Relaxed structures from a DFT study of a free-standing (101) film of 8 cation layers cut from polar orthorhombic (Pca21) Hf0.5Zr0.5O2; polar axis c, Hf and Zr in alternate planes, with 1 × (Cl⁻ added on the positive face and H⁺ added on the negative face) per 37 Å² cell

They can include metastable forms, forms that only their symmetry keeps from distorting, and reference structures, such as a clean host or a free molecule. Many lattices were held, and may come from another functional. Learned potentials proposed many of the starting structures, and made any amorphous part.

A film (1 Cl, 1 H, 8 Hf, 32 O and 8 Zr atoms), relaxed in r2SCAN+rVV10:
50
Lattice="5.0387 0 0 0 7.3042 0 0 0 29" pbc="T T F"
Cl 4.562 0.821 6.976
O 2.122 5.844 7.621
O 2.171 2.257 8.269
Hf 1.417 0.283 8.409
Zr 1.286 4.215 8.384
O 4.379 3.93 8.693
O 0.501 6.121 9.509
Zr 3.64 2.309 9.872
O 2.816 0.181 9.959
O 0.396 1.384 10.071
O 2.211 4.033 10.143
Hf 3.788 5.574 10.303
O 4.572 3.977 11.264
Zr 1.344 0.31 11.703
O 2.74 2.039 11.786
O 2.307 5.644 11.956
O 4.605 6.663 11.959
Hf 1.35 3.705 12.109
O 0.406 1.97 12.813
Zr 3.69 5.715 13.614
O 2.287 0.178 13.655
Hf 3.686 1.785 13.807
O 2.731 3.679 13.779
O 0.426 4.706 13.767
O 4.639 0.096 14.635
O 4.654 2.744 15.502
Zr 1.353 3.808 15.46
O 2.73 5.584 15.498
O 2.315 1.796 15.588
Hf 1.348 7.222 15.646
O 0.379 5.501 16.434
Zr 3.708 1.929 17.202
O 0.389 0.841 17.342
O 2.355 3.695 17.31
O 2.739 7.211 17.417
Hf 3.687 5.318 17.462
O 4.717 3.589 18.214
O 2.679 1.821 19.105
Zr 1.365 7.3 19.05
O 2.319 5.308 19.232
O 4.639 6.259 19.171
Hf 1.301 3.482 19.428
O 0.33 1.662 20.048
Zr 3.725 5.418 20.839
Hf 3.606 1.565 20.901
O 0.344 4.413 20.938
O 2.345 7.269 20.919
O 2.873 3.415 21.161
H 0.475 7.141 22.024
O 4.545 7.145 21.974

A film (1 Cl, 1 H, 8 Hf, 32 O and 8 Zr atoms), relaxed in r2SCAN+rVV10:
50
Lattice="5.0387 0 0 0 7.3042 0 0 0 29.5" pbc="T T F"
Cl 0.103 0.474 7.001
O 2.626 5.733 8.649
O 2.312 2.124 8.773
Zr 1.401 4.054 8.844
Hf 1.505 0.177 8.94
O 4.557 3.591 9.089
O 0.405 5.951 9.71
Zr 3.713 2.229 10.428
O 0.426 1.198 10.491
O 2.821 0.169 10.574
O 2.219 3.911 10.624
Hf 3.723 5.533 10.622
O 4.592 3.933 11.641
Zr 1.359 0.273 12.238
O 2.736 2.03 12.329
O 2.304 5.6 12.405
O 4.646 6.574 12.357
Hf 1.338 3.689 12.582
O 0.38 1.947 13.254
Zr 3.704 5.693 14.038
O 2.314 0.146 14.145
O 0.418 4.665 14.235
Hf 3.688 1.775 14.298
O 2.735 3.674 14.264
O 4.679 0.066 15.066
Zr 1.371 3.799 15.937
O 4.675 2.72 15.982
O 2.752 5.571 15.967
O 2.329 1.777 16.067
Hf 1.363 7.197 16.125
O 0.397 5.483 16.91
Zr 3.723 1.916 17.682
O 0.397 0.817 17.815
O 2.371 3.679 17.785
Hf 3.699 5.304 17.932
O 2.753 7.195 17.897
O 4.732 3.574 18.69
Zr 1.377 7.284 19.527
O 2.69 1.806 19.582
O 4.654 6.241 19.646
O 2.332 5.293 19.707
Hf 1.314 3.469 19.906
O 0.34 1.646 20.521
Zr 3.74 5.403 21.313
Hf 3.619 1.55 21.378
O 0.358 4.396 21.418
O 2.357 7.253 21.396
O 2.888 3.4 21.637
O 4.559 7.13 22.449
H 0.49 7.126 22.499
